Relaxed structures from a DFT study of a free-standing 1.77 nm thick (001) film of NbAs (I41md); 12 atomic layers, unlike faces with the top one Nb-terminated, with 8.3 H atoms/nm² adsorbed in an ordered layer on the top face

They can include metastable forms, forms that only their symmetry keeps from distorting, and reference structures, such as a clean host or a free molecule. Many lattices were held, and may come from another functional.

A film (6 As, 1 H and 6 Nb atoms), relaxed in PBEsol:
13
Lattice="3.4692 0 0 0 3.4692 0 0 0 30.7" pbc="T T F"
As 1.733 3.346 7.596
Nb 3.467 1.611 8.547
As 1.733 1.611 10.503
Nb 3.467 3.346 11.454
As 3.467 1.611 13.404
Nb 1.733 3.346 14.343
As 3.467 3.346 16.295
Nb 1.733 1.611 17.232
As 1.733 3.346 19.181
Nb 3.467 1.611 20.123
As 1.733 1.611 22.078
Nb 3.467 3.346 22.972
H 1.733 3.346 24.093

A film (6 As, 1 H and 6 Nb atoms), relaxed in r2SCAN:
13
Lattice="3.4692 0 0 0 3.4692 0 0 0 30.7" pbc="T T F"
As 1.733 3.346 7.4
Nb 3.467 1.611 8.399
As 1.733 1.611 10.379
Nb 3.467 3.346 11.369
As 3.467 1.611 13.344
Nb 1.733 3.346 14.32
As 3.467 3.346 16.296
Nb 1.733 1.611 17.269
As 1.733 3.346 19.242
Nb 3.467 1.611 20.224
As 1.733 1.611 22.195
Nb 3.467 3.346 23.119
H 1.733 3.346 24.265

A film (6 As, 1 H and 6 Nb atoms, net moment 0.6 μB), relaxed in r2SCAN:
13
Lattice="3.4692 0 0 0 3.4692 0 0 0 30.7" pbc="T T F"
As 1.733 3.346 7.4
Nb 3.467 1.611 8.399
As 1.733 1.611 10.379
Nb 3.467 3.346 11.368
As 3.467 1.611 13.343
Nb 1.733 3.346 14.319
As 3.467 3.346 16.296
Nb 1.733 1.611 17.269
As 1.733 3.346 19.243
Nb 3.467 1.611 20.225
As 1.733 1.611 22.198
Nb 3.467 3.346 23.117
H 1.733 3.346 24.264

A film (6 As, 1 H and 6 Nb atoms), relaxed in PBEsol:
13
Lattice="3.4692 0 0 0 3.4692 0 0 0 30.7" pbc="T T F"
As 1.741 0.004 7.492
Nb 0.006 1.739 8.445
As 1.741 1.739 10.402
Nb 0.006 0.004 11.355
As 0.006 1.739 13.306
Nb 1.741 0.004 14.249
As 0.006 0.004 16.202
Nb 1.741 1.739 17.145
As 1.741 0.004 19.092
Nb 0.006 1.739 20.043
As 1.741 1.739 21.98
Nb 0.006 0.004 22.921
H 0.006 1.739 23.951

A film (6 As, 1 H and 6 Nb atoms), relaxed in r2SCAN:
13
Lattice="3.4692 0 0 0 3.4692 0 0 0 30.7" pbc="T T F"
As 1.741 0.004 7.301
Nb 0.006 1.739 8.301
As 1.741 1.739 10.282
Nb 0.006 0.004 11.272
As 0.006 1.739 13.248
Nb 1.741 0.004 14.226
As 0.006 0.004 16.203
Nb 1.741 1.739 17.179
As 1.741 0.004 19.15
Nb 0.006 1.739 20.131
As 1.741 1.739 22.096
Nb 0.006 0.004 23.065
H 0.006 1.739 24.13

A film (6 As, 1 H and 6 Nb atoms, net moment 0.8 μB), relaxed in r2SCAN:
13
Lattice="3.4692 0 0 0 3.4692 0 0 0 30.7" pbc="T T F"
As 1.741 0.004 7.301
Nb 0.006 1.739 8.302
As 1.741 1.739 10.282
Nb 0.006 0.004 11.272
As 0.006 1.739 13.247
Nb 1.741 0.004 14.225
As 0.006 0.004 16.203
Nb 1.741 1.739 17.178
As 1.741 0.004 19.151
Nb 0.006 1.739 20.135
As 1.741 1.739 22.102
Nb 0.006 0.004 23.057
H 0.006 1.739 24.13
